Relaxed structures: Cu6TaVTe8

Biaxial strain was applied to Cu6TaVTe8 in the (110) plane. Positive strain is tensile. Indices refer to the conventional cell of the ordered crystal (P-4m2). On the cubic axes of the simpler crystal in which V and Ta aren't told apart, (110) is of the type {100}. The atoms and the rest of the lattice relaxed, so that the only stress is the imposed one.

Cu6TaVTe8 (P-4m2), relaxed in HSE06 (VASP):
{"group": "P-4m2", "cell": {"a": 8.474, "c": 5.99}, "sites": [["Cu", "1a", 0, 0, 0], ["Cu", "1b", 0.5, 0.5, 0], ["Cu", "4i", 0.2504, 0.2504, 0.5], ["Ta", "1c", 0.5, 0.5, 0.5], ["Te", "4j", 0, 0.2439, 0.256], ["Te", "4k", 0.2457, 0.5, 0.7543], ["V", "1d", 0, 0, 0.5]]}

Cu6TaVTe8 (P-4m2), +1% biaxial strain in the (110) plane, relaxed in HSE06 (VASP):
{"group": "C222", "cell": {"a": 11.923, "b": 12.102, "c": 6.048}, "sites": [["Cu", "2a", 0, 0, 0], ["Cu", "2b", 0, 0.5, 0], ["Cu", "4f", 0.25, 0.5, 0.5], ["Cu", "4h", 0, 0.2505, 0.5], ["Ta", "2c", 0, 0.5, 0.5], ["Te", "8l", 0.1215, 0.1213, 0.2574], ["Te", "8l", 0.1269, 0.3737, 0.7526], ["V", "2d", 0, 0, 0.5]]}

Cu6TaVTe8 (P-4m2), +1% biaxial strain in the (110) plane, relaxed in PBEsol (GPAW):
{"group": "C222", "cell": {"a": 11.591, "b": 11.779, "c": 5.887}, "sites": [["Cu", "2a", 0, 0, 0], ["Cu", "2b", 0, 0.5, 0], ["Cu", "4f", 0.2499, 0, 0.5], ["Cu", "4h", 0, 0.2503, 0.5], ["Ta", "2c", 0, 0.5, 0.5], ["Te", "8l", 0.1263, 0.126, 0.248], ["Te", "8l", 0.131, 0.3695, 0.7612], ["V", "2d", 0, 0, 0.5]]}

Cu6TaVTe8 (P-4m2), +1% biaxial strain in the (110) plane, relaxed in r2SCAN (VASP):
{"group": "C222", "cell": {"a": 11.8, "b": 11.991, "c": 5.993}, "sites": [["Cu", "2a", 0, 0, 0], ["Cu", "2b", 0, 0.5, 0], ["Cu", "4f", 0.2498, 0, 0.5], ["Cu", "4h", 0, 0.2502, 0.5], ["Ta", "2c", 0, 0.5, 0.5], ["Te", "8l", 0.1239, 0.1237, 0.2527], ["Te", "8l", 0.1287, 0.3718, 0.7565], ["V", "2d", 0, 0, 0.5]]}

Cu6TaVTe8 (P-4m2), +2% biaxial strain in the (110) plane, relaxed in HSE06 (VASP):
{"group": "C222", "cell": {"a": 11.864, "b": 12.222, "c": 6.108}, "sites": [["Cu", "2a", 0, 0, 0], ["Cu", "2b", 0, 0.5, 0], ["Cu", "4f", 0.2498, 0, 0.5], ["Cu", "4h", 0, 0.2505, 0.5], ["Ta", "2c", 0, 0.5, 0.5], ["Te", "8l", 0.1211, 0.1206, 0.2589], ["Te", "8l", 0.1266, 0.3746, 0.7509], ["V", "2d", 0, 0, 0.5]]}

Cu6TaVTe8 (P-4m2), +2% biaxial strain in the (110) plane, relaxed in PBEsol (GPAW):
{"group": "C222", "cell": {"a": 11.523, "b": 11.896, "c": 5.946}, "sites": [["Cu", "2a", 0, 0, 0], ["Cu", "2b", 0, 0.5, 0], ["Cu", "4f", 0.2497, 0, 0.5], ["Cu", "4h", 0, 0.2504, 0.5], ["Ta", "2c", 0, 0.5, 0.5], ["Te", "8l", 0.1258, 0.1253, 0.2496], ["Te", "8l", 0.1307, 0.3703, 0.7596], ["V", "2d", 0, 0, 0.5]]}

Cu6TaVTe8 (P-4m2), +2% biaxial strain in the (110) plane, relaxed in r2SCAN (VASP):
{"group": "C222", "cell": {"a": 11.73, "b": 12.109, "c": 6.053}, "sites": [["Cu", "2a", 0, 0, 0], ["Cu", "2b", 0, 0.5, 0], ["Cu", "4f", 0.2495, 0, 0.5], ["Cu", "4h", 0, 0.2503, 0.5], ["Ta", "2c", 0, 0.5, 0.5], ["Te", "8l", 0.1236, 0.123, 0.254], ["Te", "8l", 0.1285, 0.3726, 0.755], ["V", "2d", 0, 0, 0.5]]}

Cu6TaVTe8 (P-4m2), +3% biaxial strain in the (110) plane, relaxed in HSE06 (VASP):
{"group": "C222", "cell": {"a": 11.809, "b": 12.342, "c": 6.168}, "sites": [["Cu", "2a", 0, 0, 0], ["Cu", "2b", 0, 0.5, 0], ["Cu", "4f", 0.2495, 0, 0.5], ["Cu", "4h", 0, 0.2506, 0.5], ["Ta", "2c", 0, 0.5, 0.5], ["Te", "8l", 0.1207, 0.1198, 0.2604], ["Te", "8l", 0.1263, 0.3754, 0.7493], ["V", "2d", 0, 0, 0.5]]}

Cu6TaVTe8 (P-4m2), +3% biaxial strain in the (110) plane, relaxed in PBEsol (GPAW):
{"group": "C222", "cell": {"a": 11.459, "b": 12.012, "c": 6.004}, "sites": [["Cu", "2a", 0, 0, 0], ["Cu", "2b", 0, 0.5, 0], ["Cu", "4f", 0.2494, 0, 0.5], ["Cu", "4h", 0, 0.2504, 0.5], ["Ta", "2c", 0, 0.5, 0.5], ["Te", "8l", 0.1254, 0.1245, 0.2511], ["Te", "8l", 0.1304, 0.3712, 0.7579], ["V", "2d", 0, 0, 0.5]]}

Cu6TaVTe8 (P-4m2), +3% biaxial strain in the (110) plane, relaxed in r2SCAN (VASP):
{"group": "C222", "cell": {"a": 11.662, "b": 12.228, "c": 6.112}, "sites": [["Cu", "2a", 0, 0, 0], ["Cu", "2b", 0, 0.5, 0], ["Cu", "4f", 0.2492, 0, 0.5], ["Cu", "4h", 0, 0.2503, 0.5], ["Ta", "2c", 0, 0.5, 0.5], ["Te", "8l", 0.1232, 0.1223, 0.2554], ["Te", "8l", 0.1282, 0.3734, 0.7534], ["V", "2d", 0, 0, 0.5]]}

Cu6TaVTe8 (P-4m2), +3% biaxial strain in the (110) plane, other dimensions held, relaxed in HSE06 (VASP):
{"group": "C222", "cell": {"a": 11.983, "b": 12.342, "c": 6.168}, "sites": [["Cu", "2a", 0, 0, 0], ["Cu", "2b", 0, 0.5, 0], ["Cu", "4f", 0.2497, 0, 0.5], ["Cu", "4h", 0, 0.2504, 0.5], ["Ta", "2c", 0, 0.5, 0.5], ["Te", "8l", 0.1199, 0.1193, 0.2613], ["Te", "8l", 0.1253, 0.3758, 0.7483], ["V", "2d", 0, 0, 0.5]]}

Cu6TaVTe8 (P-4m2), +3% biaxial strain in the (110) plane, other dimensions held, relaxed in PBEsol (GPAW):
{"group": "C222", "cell": {"a": 11.663, "b": 12.012, "c": 6.004}, "sites": [["Cu", "2a", 0, 0, 0], ["Cu", "2b", 0, 0.5, 0], ["Cu", "4f", 0.2496, 0, 0.5], ["Cu", "4h", 0, 0.2502, 0.5], ["Ta", "2c", 0, 0.5, 0.5], ["Te", "8l", 0.1244, 0.1238, 0.2523], ["Te", "8l", 0.1292, 0.3718, 0.7565], ["V", "2d", 0, 0, 0.5]]}

Cu6TaVTe8 (P-4m2), +3% biaxial strain in the (110) plane, other dimensions held, relaxed in r2SCAN (VASP):
{"group": "C222", "cell": {"a": 11.872, "b": 12.228, "c": 6.112}, "sites": [["Cu", "2a", 0, 0, 0], ["Cu", "2b", 0, 0.5, 0], ["Cu", "4f", 0.2495, 0, 0.5], ["Cu", "4h", 0, 0.25, 0.5], ["Ta", "2c", 0, 0.5, 0.5], ["Te", "8l", 0.1223, 0.1216, 0.2566], ["Te", "8l", 0.127, 0.3739, 0.7521], ["V", "2d", 0, 0, 0.5]]}
